Relaxed surfaces of FeCo3Al2 (P-3m1)

Miller indices refer to the conventional cell with roughly a = 4.0 Å, c = 4.9 Å. A slab's termination, or an adsorbate's site, needn't be the most stable one. Unless it was free, the lattice is the bulk crystal's, which may come from another functional.

A (11-20) slab (10 Al, 15 Co and 5 Fe atoms, net moment 26.9 μB), relaxed in RPBE:
30
Lattice="4.9903 0 0 0 7.0284 0 0 0 22.2556" pbc="T T F"
Al 3.349 1.199 6.994
Al 1.641 5.829 6.994
Co 0.834 1.175 7.123
Fe 0 3.514 7.119
Co 2.495 3.514 7.142
Co 4.156 5.854 7.123
Fe 0 0 9.068
Co 2.495 0 9.093
Al 1.655 2.333 9.113
Co 4.178 2.34 9.103
Co 0.812 4.689 9.103
Al 3.335 4.695 9.113
Co 0.816 1.171 11.128
Al 3.344 1.155 11.128
Fe 0 3.514 11.128
Co 2.495 3.514 11.128
Al 1.646 5.873 11.128
Co 4.174 5.858 11.128
Al 1.655 2.333 13.142
Al 3.335 4.695 13.142
Fe 0 0 13.188
Co 2.495 0 13.163
Co 4.178 2.34 13.152
Co 0.812 4.689 13.152
Co 0.834 1.175 15.133
Fe 0 3.514 15.137
Co 2.495 3.514 15.113
Co 4.156 5.854 15.133
Al 3.349 1.199 15.261
Al 1.641 5.829 15.261

A (11-20) slab with H added as an adsorbate (20 Al, 30 Co, 10 Fe and 1 H atoms, net moment 53 μB), relaxed in RPBE with the first 36 atoms held:
61
Lattice="4.9903 7.0284 0 -4.9903 7.0284 0 0 0 22.2556" pbc="T T F"
Al -3.349 5.829 5.744
Al 1.641 5.829 5.744
Al -1.641 8.227 5.744
Al 3.349 8.227 5.744
Co 0.834 1.175 5.873
Co -2.495 3.514 5.892
Fe 0 3.514 5.869
Co 2.495 3.514 5.892
Co -0.834 5.854 5.873
Co 4.156 5.854 5.873
Co 0.834 8.203 5.873
Fe 0 10.543 5.869
Fe 0 0 7.818
Co -2.495 7.028 7.843
Fe 0 7.028 7.818
Co 2.495 7.028 7.843
Co -0.812 2.34 7.853
Al 1.655 2.333 7.863
Al -1.655 4.695 7.863
Co 0.812 4.689 7.853
Co -0.812 9.368 7.853
Al 1.655 9.361 7.863
Al -1.655 11.724 7.863
Co 0.812 11.717 7.853
Co 0.816 1.171 9.878
Co -2.495 3.514 9.878
Fe 0 3.514 9.878
Co 2.495 3.514 9.878
Al -3.344 5.873 9.878
Co -0.816 5.858 9.878
Al 1.646 5.873 9.878
Al -1.646 8.184 9.878
Co 0.816 8.199 9.878
Al 3.344 8.184 9.878
Fe 0 10.543 9.878
Co -0.816 12.886 9.878
Co -0.808 2.338 11.899
Al -1.657 4.692 11.889
Co 0.809 4.688 11.901
Al 3.328 4.686 11.904
Fe -4.985 7.029 11.946
Co -2.493 7.029 11.912
Fe 0.011 7.024 11.937
Co 2.504 7.026 11.92
Al -3.331 9.361 11.874
Co -0.807 9.366 11.904
Al 1.66 9.362 11.889
Co 0.807 11.718 11.904
Fe -0.03 3.531 13.902
Co -0.829 5.842 13.874
Co 4.154 5.851 13.885
Co -4.11 8.235 13.885
Co 0.867 8.192 13.879
Co -2.512 10.482 13.885
Fe -0.003 10.531 13.889
Co 2.49 10.548 13.857
Al -3.349 5.843 14.001
Al 1.644 5.797 14.019
Al -1.596 8.199 13.99
Al 3.386 8.241 14.019
H 1.285 2.614 14.824

A (11-20) slab with N added as an adsorbate (20 Al, 30 Co, 10 Fe and 1 N atoms, net moment 52.1 μB), relaxed in RPBE with the first 36 atoms held:
61
Lattice="4.9903 7.0284 0 -4.9903 7.0284 0 0 0 22.2556" pbc="T T F"
Al -3.349 5.829 5.744
Al 1.641 5.829 5.744
Al -1.641 8.227 5.744
Al 3.349 8.227 5.744
Co 0.834 1.175 5.873
Co -2.495 3.514 5.892
Fe 0 3.514 5.869
Co 2.495 3.514 5.892
Co -0.834 5.854 5.873
Co 4.156 5.854 5.873
Co 0.834 8.203 5.873
Fe 0 10.543 5.869
Fe 0 0 7.818
Co -2.495 7.028 7.843
Fe 0 7.028 7.818
Co 2.495 7.028 7.843
Co -0.812 2.34 7.853
Al 1.655 2.333 7.863
Al -1.655 4.695 7.863
Co 0.812 4.689 7.853
Co -0.812 9.368 7.853
Al 1.655 9.361 7.863
Al -1.655 11.724 7.863
Co 0.812 11.717 7.853
Co 0.816 1.171 9.878
Co -2.495 3.514 9.878
Fe 0 3.514 9.878
Co 2.495 3.514 9.878
Al -3.344 5.873 9.878
Co -0.816 5.858 9.878
Al 1.646 5.873 9.878
Al -1.646 8.184 9.878
Co 0.816 8.199 9.878
Al 3.344 8.184 9.878
Fe 0 10.543 9.878
Co -0.816 12.886 9.878
Co -0.829 2.348 11.926
Al 1.634 2.338 11.892
Al -1.66 4.699 11.911
Co 0.795 4.699 11.927
Fe -4.98 7.029 11.937
Co -2.47 7.024 11.944
Co 2.504 7.026 11.892
Fe 0.024 7.052 11.893
Co -0.829 9.369 11.896
Al 1.637 9.351 11.852
Al -1.655 11.72 11.899
Co 0.833 11.713 11.939
Co 0.82 8.21 13.836
Co 0.817 1.193 13.886
Co 2.413 3.515 13.866
Co -0.716 6.046 13.907
Co 2.323 10.387 13.924
Fe -0.085 10.524 13.891
Co -0.787 12.879 13.878
Fe -0.067 3.53 13.964
Al -3.306 5.838 14.034
Al 1.701 5.856 13.996
Al 3.337 8.18 13.998
Al -1.665 8.284 14.043
N -1.623 4.657 14.503

A (11-20) slab with N added as an adsorbate (20 Al, 30 Co, 10 Fe and 1 N atoms, net moment 52.5 μB), relaxed in RPBE with the first 36 atoms held:
61
Lattice="4.9903 7.0284 0 -4.9903 7.0284 0 0 0 22.2556" pbc="T T F"
Al -3.349 5.829 5.744
Al 1.641 5.829 5.744
Al -1.641 8.227 5.744
Al 3.349 8.227 5.744
Co 0.834 1.175 5.873
Co -2.495 3.514 5.892
Fe 0 3.514 5.869
Co 2.495 3.514 5.892
Co -0.834 5.854 5.873
Co 4.156 5.854 5.873
Co 0.834 8.203 5.873
Fe 0 10.543 5.869
Fe 0 0 7.818
Co -2.495 7.028 7.843
Fe 0 7.028 7.818
Co 2.495 7.028 7.843
Co -0.812 2.34 7.853
Al 1.655 2.333 7.863
Al -1.655 4.695 7.863
Co 0.812 4.689 7.853
Co -0.812 9.368 7.853
Al 1.655 9.361 7.863
Al -1.655 11.724 7.863
Co 0.812 11.717 7.853
Co 0.816 1.171 9.878
Co -2.495 3.514 9.878
Fe 0 3.514 9.878
Co 2.495 3.514 9.878
Al -3.344 5.873 9.878
Co -0.816 5.858 9.878
Al 1.646 5.873 9.878
Al -1.646 8.184 9.878
Co 0.816 8.199 9.878
Al 3.344 8.184 9.878
Fe 0 10.543 9.878
Co -0.816 12.886 9.878
Co -0.802 2.348 11.919
Al -1.658 4.694 11.889
Co 0.806 4.673 11.923
Al 3.329 4.693 11.892
Co -2.508 7.034 11.929
Fe 0.002 7.026 11.93
Co 2.5 7.026 11.899
Al -3.332 9.357 11.862
Co -0.818 9.376 11.924
Al 1.656 9.366 11.885
Co 0.809 11.719 11.912
Fe -0.005 14.047 11.92
Co -2.489 3.524 13.866
Co -0.816 5.816 13.876
Co -4.114 8.244 13.938
Co 0.86 8.208 13.877
Co -2.521 10.468 13.935
Fe 0.018 10.533 13.902
Co -0.823 12.879 13.882
Fe -0.049 3.544 13.963
Al -3.335 5.844 14.024
Al 1.663 5.848 13.968
Al -1.561 8.154 13.996
Al 3.348 8.21 13.967
N 1.197 2.675 14.925
